Relaxed structures: Fm-3m Pt(111) on C2/m SrBi2O4(100)

15 cells of Pt(111) on 4 of SrBi2O4(100), with [2-31] along [011]; the film is strained by +3.1% and +0.9% in the plane and −2.5% along its normal. The learned potential PET-MAD placed the film on the substrate, for up to three pairs of terminations. DFT then relaxed up to 6 Å on each side of the interface, with the rest of the substrate held and the rest of the film rigid, and the same atoms of each slab alone.

The interface (Bi32O64Pt90Sr16), relaxed in r2SCAN+rVV10:
202
Lattice="4.3374 6.0357 0 -13.0122 6.0357 0 0 0 43.2" pbc="T T F"
Bi -6.505 3.102 6.697
Bi -2.168 3.102 6.697
Bi 2.169 3.102 6.697
Bi -6.505 9.137 6.697
O -4.334 3.734 6.995
O 0.003 3.734 6.995
O -10.841 5.21 7.042
O -6.504 5.21 7.042
O -2.167 5.21 7.042
O 2.171 5.21 7.042
O -8.671 9.77 6.995
O -4.334 9.77 6.995
Bi -8.675 5.894 7.123
Bi -4.338 5.894 7.123
Bi 0 5.894 7.123
Bi -8.675 11.93 7.123
O -2.166 2.382 8.592
O -10.841 8.418 8.592
O -6.504 8.418 8.592
O -2.166 8.418 8.592
O -8.674 5.843 9.136
O -4.337 5.843 9.136
O 0.001 5.843 9.136
O -8.674 11.879 9.136
Sr -4.336 3.428 9.756
Sr 0.001 3.428 9.756
Sr -8.674 9.464 9.756
Sr -4.336 9.464 9.756
Sr -10.842 6.593 10.277
Sr -6.505 6.593 10.277
Sr -2.167 6.593 10.277
Sr 2.17 6.593 10.277
O -6.506 4.189 10.906
O -2.169 4.189 10.906
O 2.169 4.189 10.906
O -6.506 10.224 10.906
O 0 1.597 11.445
O -8.675 7.633 11.445
O -4.337 7.633 11.445
O 0 7.633 11.445
Bi -6.506 4.112 12.92
Bi -2.169 4.112 12.92
Bi 2.169 4.112 12.92
Bi -6.506 10.148 12.92
O -8.675 4.797 13.067
O -4.337 4.797 13.067
O 0 4.797 13.067
O -10.843 6.28 13.073
O -6.506 6.28 13.073
O -2.169 6.28 13.073
O 2.169 6.28 13.073
O -8.675 10.832 13.067
Bi 0 0.891 13.36
Bi -8.675 6.927 13.36
Bi -4.337 6.927 13.36
Bi 0 6.927 13.36
Bi -4.337 3.786 16.248
Bi 0 3.786 16.248
Bi -8.675 9.822 16.248
Bi -4.337 9.822 16.248
O -6.506 4.433 16.535
O -2.169 4.433 16.535
O 2.169 4.433 16.535
O -8.675 5.916 16.541
O -4.337 5.916 16.541
O 0 5.916 16.541
O -6.506 10.468 16.535
O -8.675 11.951 16.541
Bi -10.843 6.6 16.688
Bi -6.506 6.6 16.688
Bi -2.169 6.6 16.688
Bi 2.169 6.6 16.688
O -4.337 3.08 18.162
O 0 3.08 18.162
O -8.675 9.115 18.162
O -4.337 9.115 18.162
O -10.828 6.525 18.703
O -6.507 6.535 18.698
O -2.178 6.545 18.702
O 2.168 6.548 18.701
Sr -6.503 4.111 19.316
Sr 2.167 4.126 19.315
Sr -6.484 10.158 19.343
Sr -2.182 4.149 19.358
Sr -0.003 1.218 19.823
Sr -8.679 7.266 19.845
Sr -4.335 7.289 19.816
Sr 0.024 7.251 19.831
O -0.017 4.839 20.37
O -8.649 10.822 20.369
O -8.591 4.836 20.469
O -4.529 4.99 20.659
O -2.187 2.429 21.086
O -6.359 8.272 21.088
O -10.824 8.393 21.062
O -2.304 8.364 21.066
O 2.16 5.479 22.202
O -10.844 5.385 22.343
O -2.187 5.522 22.315
O 0.006 0.866 22.396
Bi 0.043 4.761 22.396
O 0.015 6.962 22.429
Bi -8.754 10.754 22.391
Bi -8.767 4.69 22.495
O -8.643 6.874 22.48
Bi -4.201 4.746 22.661
Bi -2.113 1.481 22.911
Bi -10.897 7.465 22.887
Bi -2.026 7.565 22.915
Bi -6.623 7.556 22.994
O -6.499 5.358 23.267
O -4.31 6.908 23.26
Pt -3.886 4.083 25.448
Pt -6.557 5.253 25.375
Pt -4.248 6.929 25.401
Pt -1.912 8.524 25.445
Pt -4.598 9.833 25.439
Pt 1.242 1.793 25.51
Pt -1.319 2.942 25.456
Pt 0.971 4.561 25.478
Pt -1.58 5.694 25.5
Pt 3.288 6.168 25.523
Pt -9.197 6.6 25.543
Pt 0.717 7.327 25.516
Pt -6.943 8.308 25.511
Pt -9.478 9.452 25.496
Pt -7.174 11.066 25.502
Pt -7.22 3.857 27.645
Pt -4.932 5.458 27.64
Pt -4.663 2.637 27.713
Pt 0.271 3.062 27.741
Pt -2.348 4.242 27.73
Pt -9.823 5.061 27.737
Pt -7.488 6.65 27.678
Pt -2.644 7.055 27.692
Pt -5.178 8.272 27.664
Pt -7.798 9.486 27.75
Pt -2.033 1.458 27.761
Pt 2.586 4.687 27.757
Pt -0.017 5.874 27.753
Pt -12.419 6.295 27.759
Pt -10.107 7.909 27.763
Pt -0.401 1.56 29.915
Pt -3.039 2.776 29.91
Pt 1.915 3.172 29.913
Pt -5.611 3.999 29.888
Pt -0.717 4.381 29.903
Pt -8.172 5.177 29.891
Pt -3.315 5.6 29.901
Pt 1.608 5.99 29.924
Pt -10.783 6.38 29.915
Pt -5.871 6.801 29.872
Pt -1.011 7.204 29.905
Pt -8.463 7.979 29.916
Pt -3.568 8.423 29.89
Pt -6.147 9.594 29.901
Pt -8.765 10.804 29.907
Pt -1.375 2.899 32.084
Pt -3.977 4.106 32.084
Pt 0.939 4.508 32.084
Pt -6.579 5.313 32.084
Pt -1.664 5.715 32.084
Pt 3.252 6.118 32.084
Pt -9.182 6.52 32.084
Pt -4.266 6.922 32.084
Pt 0.65 7.325 32.084
Pt -11.784 7.727 32.084
Pt -6.868 8.13 32.084
Pt -1.953 8.532 32.084
Pt -9.471 9.337 32.084
Pt -4.555 9.739 32.084
Pt -7.158 10.946 32.084
Pt -2.054 1.409 34.274
Pt -4.656 2.616 34.274
Pt 0.26 3.018 34.274
Pt -7.259 3.823 34.274
Pt -2.343 4.226 34.274
Pt 2.573 4.628 34.274
Pt -9.861 5.03 34.274
Pt -4.945 5.433 34.274
Pt -0.03 5.835 34.274
Pt -12.463 6.237 34.274
Pt -7.548 6.64 34.274
Pt -2.632 7.042 34.274
Pt -10.15 7.847 34.274
Pt -5.234 8.249 34.274
Pt -7.837 9.457 34.274
Pt -0.421 1.528 36.504
Pt -3.023 2.735 36.504
Pt 1.893 3.138 36.504
Pt -5.626 3.942 36.504
Pt -0.71 4.345 36.504
Pt -8.228 5.149 36.504
Pt -3.312 5.552 36.504
Pt 1.603 5.954 36.504
Pt -10.83 6.357 36.504
Pt -5.915 6.759 36.504
Pt -0.999 7.161 36.504
Pt -8.517 7.966 36.504
Pt -3.601 8.368 36.504
Pt -6.204 9.576 36.504
Pt -8.806 10.783 36.504

The strained slab of Fm-3m Pt(111) alone (Pt90), relaxed in r2SCAN+rVV10:
90
Lattice="4.3374 6.0357 0 -13.0122 6.0357 0 0 0 25.6" pbc="T T F"
Pt -1.337 2.955 7.323
Pt -3.941 4.162 7.323
Pt 0.977 4.564 7.322
Pt -6.543 5.369 7.322
Pt -1.627 5.772 7.323
Pt 3.291 6.174 7.322
Pt -9.144 6.576 7.322
Pt -4.23 6.979 7.323
Pt 0.688 7.38 7.323
Pt -11.745 7.784 7.323
Pt -6.831 8.186 7.322
Pt -1.916 8.588 7.323
Pt -9.432 9.392 7.322
Pt -4.52 9.796 7.322
Pt -7.12 11.002 7.322
Pt -2.015 1.448 9.54
Pt -4.618 2.655 9.54
Pt 0.298 3.058 9.54
Pt -7.221 3.863 9.54
Pt -2.305 4.265 9.54
Pt 2.612 4.668 9.54
Pt -9.822 5.071 9.541
Pt -4.907 5.472 9.54
Pt 0.009 5.874 9.54
Pt -12.425 6.278 9.54
Pt -7.509 6.68 9.54
Pt -2.594 7.082 9.54
Pt -10.111 7.887 9.541
Pt -5.196 8.29 9.541
Pt -7.798 9.497 9.541
Pt -0.384 1.563 11.716
Pt -2.986 2.77 11.716
Pt 1.93 3.173 11.716
Pt -5.587 3.977 11.716
Pt -0.673 4.38 11.716
Pt -8.19 5.185 11.716
Pt -3.274 5.586 11.716
Pt 1.641 5.989 11.716
Pt -10.793 6.392 11.716
Pt -5.876 6.794 11.716
Pt -0.961 7.196 11.716
Pt -8.479 8.002 11.716
Pt -3.563 8.403 11.716
Pt -6.166 9.611 11.716
Pt -8.769 10.818 11.716
Pt -1.36 2.897 13.896
Pt -3.962 4.104 13.896
Pt 0.953 4.507 13.896
Pt -6.565 5.312 13.896
Pt -1.649 5.714 13.896
Pt 3.267 6.116 13.896
Pt -9.167 6.519 13.896
Pt -4.252 6.921 13.896
Pt 0.664 7.324 13.896
Pt -11.77 7.726 13.896
Pt -6.854 8.128 13.896
Pt -1.938 8.531 13.896
Pt -9.456 9.335 13.896
Pt -4.541 9.738 13.896
Pt -7.143 10.945 13.896
Pt -2.039 1.408 16.086
Pt -4.642 2.615 16.086
Pt 0.274 3.017 16.086
Pt -7.244 3.822 16.086
Pt -2.328 4.224 16.086
Pt 2.587 4.627 16.086
Pt -9.846 5.029 16.086
Pt -4.931 5.432 16.086
Pt -0.015 5.834 16.086
Pt -12.449 6.236 16.086
Pt -7.533 6.639 16.086
Pt -2.618 7.041 16.086
Pt -10.136 7.846 16.086
Pt -5.22 8.248 16.086
Pt -7.822 9.455 16.086
Pt -0.406 1.527 18.316
Pt -3.009 2.734 18.316
Pt 1.907 3.136 18.316
Pt -5.611 3.941 18.316
Pt -0.695 4.343 18.316
Pt -8.213 5.148 18.316
Pt -3.298 5.551 18.316
Pt 1.618 5.953 18.316
Pt -10.816 6.355 18.316
Pt -5.9 6.758 18.316
Pt -0.984 7.16 18.316
Pt -8.503 7.965 18.316
Pt -3.587 8.367 18.316
Pt -6.189 9.574 18.316
Pt -8.792 10.781 18.316
